Relaxed point defects in V3GaC2 (P63/mmc)

Each is one defect in a periodic cell, named by the atoms that it adds and removes. Nearby atoms may have rearranged, and its site needn't be the most stable one. Unless it was free, the lattice is the bulk crystal's, which may come from another functional.

One interstitial H atom (C16Ga8HV24), relaxed in r2SCAN with the lattice free:
49
Lattice="2.9161 5.0508 0 2.9161 -5.0508 0 0 0 -17.666" pbc="T T T"
V 1.476 2.503 -17.658
V 4.385 2.503 -17.658
V 2.93 5.022 -17.658
C 2.93 -1.707 -16.43
C 1.474 0.816 -16.43
C 4.387 0.816 -16.43
C 2.93 3.342 -16.42
V 2.93 -3.392 -15.364
V 1.474 -0.865 -15.366
V 4.386 -0.865 -15.366
V 2.93 1.656 -15.366
Ga 1.472 -2.55 -13.256
Ga 0.014 -0.025 -13.256
Ga 2.93 -0.025 -13.254
Ga 1.473 2.501 -13.256
V 2.93 -3.392 -11.15
V 1.472 -0.867 -11.147
V 4.389 -0.867 -11.147
V 2.93 1.659 -11.147
C 2.93 -1.709 -10.083
C 1.472 0.817 -10.083
C 4.389 0.817 -10.083
C 2.93 3.342 -10.083
V 1.475 -2.552 -8.852
V 0.014 -0.021 -8.852
V 1.469 2.499 -8.852
V 2.93 -0.025 -8.848
C 2.93 -3.392 -7.614
C 1.477 -0.864 -7.62
C 4.384 -0.864 -7.62
C 2.93 1.654 -7.62
V 2.93 3.342 -6.578
V 2.93 -1.711 -6.542
V 1.47 0.818 -6.542
V 4.391 0.818 -6.542
Ga 1.532 2.535 -4.466
Ga 4.328 2.535 -4.466
Ga 2.93 4.956 -4.466
Ga 2.93 -0.025 -4.426
H 2.93 -3.392 -3.276
V 2.93 -1.733 -2.314
V 1.451 0.829 -2.314
V 4.41 0.829 -2.314
V 2.93 3.342 -2.302
C 2.93 -3.392 -1.159
C 1.471 -0.867 -1.242
C 4.389 -0.867 -1.242
C 2.93 1.66 -1.242
V 2.93 -0.025 -0.009

One interstitial N atom (C36Ga18NV54), relaxed in r2SCAN with the lattice free:
109
Lattice="4.3926 7.6082 0 4.3926 -7.6082 0 0 0 -17.5579" pbc="T T T"
C 1.461 0.843 -16.352
C 4.392 -4.232 -16.338
C 2.924 -1.69 -16.338
C 5.854 -1.693 -16.331
C 4.386 0.843 -16.338
C 7.321 0.843 -16.338
C 2.923 3.377 -16.338
C 5.854 3.379 -16.334
C 4.391 5.918 -16.338
V 4.393 -5.921 -15.288
V 2.926 -3.383 -15.281
V 5.854 -3.387 -15.281
V 1.461 -0.844 -15.288
V 4.386 -0.846 -15.281
V 7.321 -0.846 -15.281
V 2.922 1.687 -15.288
V 5.854 1.688 -15.281
V 4.389 4.225 -15.281
Ga 4.39 -2.538 -13.179
Ga 7.318 -2.538 -13.179
Ga 0.001 0 -13.179
Ga 2.922 0 -13.179
Ga 5.854 -0.002 -13.179
Ga 1.461 2.53 -13.179
Ga 4.388 2.533 -13.179
Ga 7.32 2.533 -13.179
Ga 5.854 5.072 -13.179
V 4.393 -5.921 -11.071
V 2.926 -3.383 -11.078
V 5.854 -3.387 -11.078
V 1.461 -0.844 -11.071
V 4.386 -0.846 -11.078
V 7.321 -0.846 -11.078
V 2.922 1.687 -11.071
V 5.854 1.688 -11.078
V 4.389 4.225 -11.078
C 4.392 -4.232 -10.021
C 2.924 -1.69 -10.021
C 5.854 -1.693 -10.028
C 1.461 0.843 -10.007
C 4.386 0.843 -10.021
C 7.321 0.843 -10.021
C 2.923 3.377 -10.021
C 5.854 3.379 -10.025
C 4.391 5.918 -10.021
V 4.39 -2.538 -8.799
V 7.318 -2.538 -8.799
V 0.003 0.001 -8.773
V 2.92 0.001 -8.773
V 5.854 -0.003 -8.799
V 1.461 2.528 -8.773
V 4.392 2.535 -8.791
V 7.316 2.535 -8.791
V 5.854 5.067 -8.791
C 2.923 -3.385 -7.574
C 5.854 -3.382 -7.566
C 4.391 -0.848 -7.566
C 7.317 -0.848 -7.566
C 5.854 1.691 -7.574
C 4.392 4.223 -7.574
C 4.395 -5.923 -7.532
C 1.461 -0.842 -7.532
C 2.92 1.686 -7.532
V 4.378 -4.216 -6.519
V 2.931 -1.709 -6.519
V 5.854 -1.693 -6.504
V 4.407 0.847 -6.519
V 7.301 0.847 -6.519
V 2.937 3.392 -6.519
V 5.854 3.379 -6.505
V 4.384 5.899 -6.519
V 1.461 0.843 -6.384
Ga 5.854 -4.817 -4.4
Ga 4.375 -2.547 -4.4
Ga 3.148 -0.131 -4.401
Ga 8.559 -0.131 -4.401
Ga 5.854 0.015 -4.401
N 1.461 0.843 -4.401
Ga 4.39 2.534 -4.401
Ga 7.318 2.534 -4.401
Ga 2.94 5.061 -4.401
Ga 5.854 5.07 -4.401
V 1.461 0.843 -2.417
V 4.378 -4.216 -2.282
V 2.931 -1.709 -2.282
V 5.854 -1.693 -2.297
V 4.407 0.847 -2.282
V 7.301 0.847 -2.282
V 2.937 3.392 -2.282
V 5.854 3.379 -2.296
V 4.384 5.899 -2.282
C 4.395 -5.923 -1.269
C 1.461 -0.842 -1.269
C 2.92 1.686 -1.269
C 2.923 -3.385 -1.227
C 5.854 -3.382 -1.235
C 4.391 -0.848 -1.235
C 7.317 -0.848 -1.235
C 5.854 1.691 -1.227
C 4.392 4.223 -1.227
V 4.39 -2.538 -0.002
V 7.318 -2.538 -0.002
V 0.003 0.001 -0.028
V 2.92 0.001 -0.028
V 5.854 -0.003 -0.002
V 1.461 2.528 -0.028
V 4.392 2.535 -0.01
V 7.316 2.535 -0.01
V 5.854 5.067 -0.01

One interstitial O atom (C36Ga18OV54), relaxed in r2SCAN with the lattice free:
109
Lattice="4.388 7.6003 0 4.388 -7.6003 0 0 0 -17.5907" pbc="T T T"
C 4.386 -4.226 -16.366
C 2.922 -1.689 -16.366
C 5.848 -1.691 -16.361
C 1.46 0.842 -16.368
C 4.383 0.842 -16.366
C 7.312 0.842 -16.366
C 2.921 3.374 -16.366
C 5.848 3.376 -16.366
C 4.386 5.911 -16.366
V 4.386 -5.914 -15.31
V 2.922 -3.38 -15.306
V 5.848 -3.382 -15.305
V 1.46 -0.846 -15.31
V 4.384 -0.846 -15.305
V 7.312 -0.846 -15.305
V 2.921 1.686 -15.31
V 5.848 1.687 -15.306
V 4.386 4.22 -15.306
Ga 4.384 -2.537 -13.204
Ga 2.921 -0.001 -13.204
Ga 5.848 0 -13.204
Ga 1.46 2.53 -13.204
Ga 4.386 2.532 -13.204
Ga 7.31 2.532 -13.204
Ga 2.924 5.064 -13.204
Ga 5.848 5.064 -13.204
Ga 4.387 7.599 -13.204
V 4.386 -5.914 -11.098
V 2.922 -3.38 -11.102
V 5.848 -3.382 -11.103
V 1.46 -0.846 -11.098
V 4.384 -0.846 -11.103
V 7.312 -0.846 -11.103
V 2.921 1.686 -11.098
V 5.848 1.687 -11.102
V 4.386 4.22 -11.102
C 4.386 -4.226 -10.043
C 2.922 -1.689 -10.043
C 5.848 -1.691 -10.047
C 1.46 0.842 -10.04
C 4.383 0.842 -10.043
C 7.312 0.842 -10.043
C 2.921 3.374 -10.043
C 5.848 3.376 -10.042
C 4.386 5.911 -10.043
V 5.848 -5.07 -8.806
V 4.386 -2.535 -8.817
V 7.31 -2.535 -8.817
V 2.922 -0.002 -8.806
V 5.848 -0.003 -8.817
V 8.774 -0.002 -8.806
V 4.386 2.532 -8.806
V 7.309 2.532 -8.806
V 5.848 5.063 -8.806
C 4.395 -5.919 -7.563
C 2.919 -3.382 -7.589
C 5.848 -3.377 -7.584
C 1.46 -0.835 -7.563
C 4.388 -0.848 -7.584
C 7.308 -0.848 -7.584
C 2.912 1.681 -7.563
C 5.848 1.69 -7.589
C 4.388 4.218 -7.589
V 4.377 -4.214 -6.53
V 2.928 -1.704 -6.53
V 5.848 -1.691 -6.512
V 1.46 0.842 -6.489
V 4.399 0.844 -6.53
V 7.297 0.844 -6.53
V 2.931 3.386 -6.53
V 5.848 3.376 -6.512
V 4.38 5.897 -6.53
Ga 2.935 -5.076 -4.409
Ga 5.848 -4.79 -4.409
Ga 1.46 -2.521 -4.409
Ga 4.362 -2.549 -4.409
Ga 3.164 -0.142 -4.409
Ga 8.531 -0.142 -4.409
Ga 5.848 0.025 -4.409
O 1.46 0.842 -4.409
Ga 4.373 2.524 -4.409
Ga 2.946 5.051 -4.409
V 4.377 -4.214 -2.288
V 2.928 -1.704 -2.288
V 5.848 -1.691 -2.305
V 1.46 0.842 -2.328
V 4.399 0.844 -2.288
V 7.297 0.844 -2.288
V 2.931 3.386 -2.288
V 5.848 3.376 -2.305
V 4.38 5.897 -2.288
C 4.395 -5.919 -1.255
C 1.46 -0.835 -1.255
C 2.912 1.681 -1.255
C 2.919 -3.382 -1.229
C 5.848 -3.377 -1.234
C 4.388 -0.848 -1.234
C 7.308 -0.848 -1.234
C 5.848 1.69 -1.229
C 4.388 4.218 -1.229
V 5.848 -5.07 -0.012
V 4.386 -2.535 -0.001
V 7.31 -2.535 -0.001
V 2.922 -0.002 -0.012
V 5.848 -0.003 -0.001
V 8.774 -0.002 -0.012
V 4.386 2.532 -0.011
V 7.309 2.532 -0.011
V 5.848 5.063 -0.011

One interstitial F atom (C36FGa18V54), relaxed in r2SCAN with the lattice free:
109
Lattice="4.3899 7.6035 0 4.3899 -7.6035 0 0 0 -17.6212" pbc="T T T"
V 5.85 -5.067 -17.616
V 4.389 -2.536 -17.618
V 7.312 -2.536 -17.618
V 2.927 -0.004 -17.616
V 5.85 -0.004 -17.618
V 8.773 -0.004 -17.616
C 4.388 -4.226 -16.389
C 2.924 -1.691 -16.389
C 5.85 -1.692 -16.387
C 1.46 0.843 -16.385
C 4.387 0.842 -16.389
C 7.314 0.842 -16.389
C 2.923 3.377 -16.389
C 5.85 3.377 -16.392
C 4.386 5.913 -16.389
V 4.387 -5.916 -15.33
V 2.922 -3.382 -15.333
V 5.85 -3.382 -15.328
V 1.46 -0.847 -15.33
V 4.386 -0.847 -15.328
V 7.314 -0.847 -15.328
V 2.924 1.688 -15.33
V 5.85 1.689 -15.333
V 4.388 4.221 -15.333
Ga 5.85 -5.071 -13.227
Ga 4.384 -2.539 -13.227
Ga 2.924 -0.002 -13.227
Ga 5.85 0.002 -13.227
Ga 8.777 -0.002 -13.227
Ga 4.389 2.534 -13.227
Ga 7.311 2.534 -13.227
Ga 2.927 5.065 -13.227
Ga 5.85 5.064 -13.227
V 4.387 -5.916 -11.124
V 2.922 -3.382 -11.121
V 5.85 -3.382 -11.126
V 1.46 -0.847 -11.124
V 4.386 -0.847 -11.126
V 7.314 -0.847 -11.126
V 2.924 1.688 -11.124
V 5.85 1.689 -11.121
V 4.388 4.221 -11.121
C 4.388 -4.226 -10.065
C 2.924 -1.691 -10.065
C 5.85 -1.692 -10.066
C 1.46 0.843 -10.069
C 4.387 0.842 -10.065
C 7.314 0.842 -10.065
C 2.923 3.377 -10.065
C 5.85 3.377 -10.062
C 4.386 5.913 -10.065
V 5.85 -5.067 -8.838
V 4.389 -2.536 -8.836
V 7.312 -2.536 -8.836
V 2.927 -0.004 -8.838
V 5.85 -0.004 -8.836
V 8.773 -0.004 -8.838
V 4.388 2.533 -8.826
V 7.313 2.533 -8.826
V 5.85 5.066 -8.826
C 4.395 -5.921 -7.595
C 2.919 -3.384 -7.606
C 5.85 -3.374 -7.604
C 4.393 -0.851 -7.604
C 7.307 -0.851 -7.604
C 1.46 -0.838 -7.595
C 2.916 1.683 -7.595
C 5.85 1.693 -7.606
C 4.392 4.219 -7.606
V 1.46 0.843 -6.565
V 4.383 -4.22 -6.548
V 2.928 -1.698 -6.548
V 5.85 -1.692 -6.515
V 4.394 0.842 -6.548
V 7.306 0.842 -6.548
V 2.927 3.384 -6.548
V 5.85 3.377 -6.523
V 4.383 5.905 -6.548
Ga 2.951 -5.087 -4.416
Ga 5.85 -4.654 -4.416
Ga 4.326 -2.572 -4.416
Ga 1.46 -2.505 -4.416
Ga 3.285 -0.211 -4.416
Ga 8.416 -0.211 -4.416
Ga 5.85 0.069 -4.416
F 1.46 0.843 -4.416
Ga 4.359 2.516 -4.416
Ga 2.985 5.031 -4.416
V 4.383 -4.22 -2.284
V 2.928 -1.698 -2.284
V 5.85 -1.692 -2.318
V 1.46 0.843 -2.268
V 4.394 0.842 -2.284
V 7.306 0.842 -2.284
V 2.927 3.384 -2.284
V 5.85 3.377 -2.31
V 4.383 5.905 -2.284
C 4.395 -5.921 -1.238
C 2.919 -3.384 -1.227
C 5.85 -3.374 -1.229
C 4.393 -0.851 -1.229
C 7.307 -0.851 -1.229
C 1.46 -0.838 -1.238
C 2.916 1.683 -1.238
C 5.85 1.693 -1.227
C 4.392 4.219 -1.227
V 4.388 2.533 -0.007
V 7.313 2.533 -0.007
V 5.85 5.066 -0.007

One interstitial B atom (BC36Ga18V54), relaxed in r2SCAN with the lattice free:
109
Lattice="4.3947 7.6118 0 4.3947 -7.6118 0 0 0 -17.5818" pbc="T T T"
V 1.496 2.549 -17.553
V 4.396 2.534 -17.556
V 7.296 2.549 -17.553
V 2.932 5.069 -17.556
V 5.859 5.069 -17.556
V 4.396 7.572 -17.553
V 4.396 -2.54 -17.544
V 2.933 -0.006 -17.544
V 5.858 -0.006 -17.544
C 4.396 -4.235 -16.338
C 2.928 -1.698 -16.32
C 5.864 -1.698 -16.32
C 1.465 0.841 -16.338
C 4.396 0.844 -16.32
C 7.326 0.841 -16.338
C 2.93 3.378 -16.32
C 5.861 3.378 -16.32
C 4.396 5.916 -16.32
V 4.396 -5.925 -15.293
V 2.931 -3.39 -15.269
V 5.861 -3.39 -15.269
V 4.396 -0.851 -15.27
V 1.464 -0.85 -15.269
V 7.327 -0.85 -15.269
V 2.929 1.687 -15.269
V 5.862 1.687 -15.269
V 4.396 4.224 -15.267
Ga 2.935 -5.082 -13.171
Ga 1.467 -2.542 -13.168
Ga 4.396 -2.544 -13.169
Ga 0.001 -0.001 -13.171
Ga 2.929 -0.004 -13.169
Ga 5.862 -0.004 -13.169
Ga 1.462 2.53 -13.171
Ga 4.396 2.531 -13.168
Ga 2.93 5.07 -13.168
V 4.396 -5.925 -11.065
V 2.931 -3.389 -11.068
V 5.86 -3.389 -11.068
V 1.465 -0.85 -11.068
V 4.396 -0.851 -11.068
V 7.326 -0.85 -11.068
V 2.93 1.687 -11.068
V 5.861 1.687 -11.068
V 4.396 4.224 -11.07
C 4.396 -4.235 -10.009
C 2.931 -1.697 -10.012
C 5.861 -1.697 -10.012
C 1.465 0.841 -10.009
C 4.396 0.841 -10.012
C 7.327 0.841 -10.009
C 2.93 3.378 -10.011
C 5.861 3.378 -10.011
C 4.396 5.916 -10.011
V 4.396 -2.545 -8.78
V 2.929 -0.004 -8.78
V 5.863 -0.004 -8.78
V 1.464 2.531 -8.774
V 4.396 2.532 -8.785
V 7.327 2.531 -8.774
V 2.931 5.07 -8.785
V 5.861 5.07 -8.785
V 4.396 7.608 -8.774
C 4.396 -0.851 -7.552
C 4.396 4.224 -7.56
C 4.396 -5.925 -7.538
C 2.932 -3.391 -7.547
C 5.859 -3.391 -7.547
C 1.464 -0.848 -7.547
C 7.327 -0.848 -7.547
C 2.928 1.686 -7.547
C 5.864 1.686 -7.547
V 4.396 -4.233 -6.478
V 2.927 -1.699 -6.501
V 5.865 -1.699 -6.501
V 1.467 0.84 -6.478
V 4.396 0.845 -6.501
V 7.325 0.84 -6.478
V 2.94 3.383 -6.498
V 5.851 3.383 -6.498
V 4.396 5.904 -6.498
Ga 1.478 -2.535 -4.375
Ga 4.396 -2.5 -4.407
Ga 7.313 -2.535 -4.375
Ga 2.967 -0.026 -4.407
Ga 5.824 -0.026 -4.407
Ga 4.396 2.518 -4.375
Ga 1.52 2.563 -4.396
Ga 7.271 2.563 -4.396
Ga 4.396 7.544 -4.396
C 4.396 -5.925 -2.913
V 4.396 -4.081 -2.327
V 2.937 -1.693 -2.261
V 5.854 -1.693 -2.261
V 1.598 0.764 -2.327
V 4.396 0.834 -2.261
V 7.193 0.764 -2.327
V 2.953 3.391 -2.264
V 5.838 3.391 -2.264
V 4.396 5.889 -2.264
B 4.396 -5.925 -1.313
C 2.917 -3.38 -1.202
C 5.875 -3.38 -1.202
C 1.466 -0.867 -1.202
C 4.396 -0.851 -1.202
C 7.325 -0.867 -1.202
C 2.945 1.694 -1.202
C 5.846 1.694 -1.202
C 4.396 4.224 -1.201

One interstitial He atom (C36Ga18HeV54), relaxed in r2SCAN with the lattice free:
109
Lattice="-4.3879 -7.5893 0.0047 -8.7756 0 -0.0002 0.0008 0.0117 -17.6474" pbc="T T T"
V -7.318 -7.574 -17.631
V -8.782 -5.047 -17.633
V -5.853 -5.047 -17.633
V -2.93 -5.033 -17.608
V -7.318 -2.522 -17.632
V -4.391 -2.516 -17.636
V -1.469 -2.516 -17.636
V -8.776 0.005 -17.642
V -5.859 0.005 -17.643
C -11.706 -6.735 -16.402
C -8.782 -6.737 -16.401
C -5.853 -6.737 -16.401
C -10.244 -4.203 -16.397
C -7.318 -4.203 -16.401
C -4.392 -4.203 -16.397
C -8.78 -1.674 -16.404
C -5.855 -1.674 -16.404
C -2.93 -1.673 -16.403
V -10.242 -5.894 -15.339
V -7.318 -5.891 -15.342
V -4.394 -5.894 -15.339
V -8.781 -3.361 -15.342
V -5.854 -3.361 -15.342
V -2.93 -3.359 -15.339
V -7.318 -0.831 -15.346
V -4.394 -0.831 -15.343
V -1.466 -0.831 -15.343
Ga -10.244 -7.578 -13.234
Ga -7.318 -7.578 -13.235
Ga -4.392 -7.578 -13.234
Ga -8.781 -5.048 -13.236
Ga -5.855 -5.048 -13.236
Ga -2.93 -5.046 -13.236
Ga -7.318 -2.517 -13.237
Ga -4.395 -2.516 -13.237
Ga -1.466 -2.516 -13.236
V -10.244 -5.89 -11.131
V -7.318 -5.887 -11.135
V -4.393 -5.89 -11.131
V -8.781 -3.358 -11.131
V -5.856 -3.358 -11.131
V -2.93 -3.358 -11.131
V -7.318 -0.83 -11.131
V -4.395 -0.83 -11.135
V -1.465 -0.83 -11.135
C -11.706 -6.732 -10.066
C -8.784 -6.732 -10.073
C -5.853 -6.732 -10.073
C -10.246 -4.201 -10.074
C -7.318 -4.199 -10.073
C -4.39 -4.201 -10.073
C -8.78 -1.672 -10.068
C -5.857 -1.672 -10.068
C -2.93 -1.673 -10.074
V -7.318 -7.579 -8.854
V -10.246 -7.577 -8.831
V -4.39 -7.577 -8.831
V -8.786 -5.039 -8.846
V -5.851 -5.039 -8.846
V -2.93 -5.046 -8.839
V -7.318 -2.512 -8.834
V -4.393 -2.513 -8.835
V -1.468 -2.513 -8.835
C -10.249 -5.889 -7.6
C -7.318 -5.874 -7.643
C -4.388 -5.889 -7.6
C -8.785 -3.358 -7.604
C -5.852 -3.358 -7.604
C -2.931 -3.355 -7.596
C -7.318 -0.832 -7.585
C -4.392 -0.831 -7.612
C -1.469 -0.831 -7.612
V -8.752 -6.714 -6.582
V -5.885 -6.714 -6.581
V -11.706 -6.727 -6.529
V -10.242 -4.204 -6.543
V -7.318 -4.198 -6.545
V -4.394 -4.204 -6.542
V -8.783 -1.678 -6.532
V -5.854 -1.677 -6.532
V -2.931 -1.662 -6.528
Ga -5.485 -0.045 -4.507
Ga -0.377 -0.047 -4.507
Ga -7.319 -7.525 -4.413
Ga -11.706 -5.137 -4.421
Ga -8.779 -5.013 -4.416
Ga -5.857 -5.014 -4.415
Ga -7.318 -2.56 -4.418
Ga -4.357 -2.596 -4.412
Ga -1.505 -2.597 -4.412
He -7.318 -0.133 -3.58
V -11.707 -6.698 -2.251
V -8.777 -6.746 -2.282
V -5.86 -6.746 -2.282
V -10.25 -4.219 -2.284
V -7.318 -4.23 -2.279
V -4.386 -4.219 -2.284
V -8.809 -1.72 -2.276
V -5.828 -1.72 -2.276
V -2.931 -1.684 -2.298
C -7.319 -0.861 -1.255
C -10.239 -5.9 -1.213
C -7.319 -5.898 -1.207
C -4.399 -5.9 -1.213
C -8.785 -3.38 -1.217
C -5.852 -3.38 -1.218
C -2.931 -3.367 -1.222
C -4.387 -0.843 -1.221
C -1.474 -0.843 -1.22
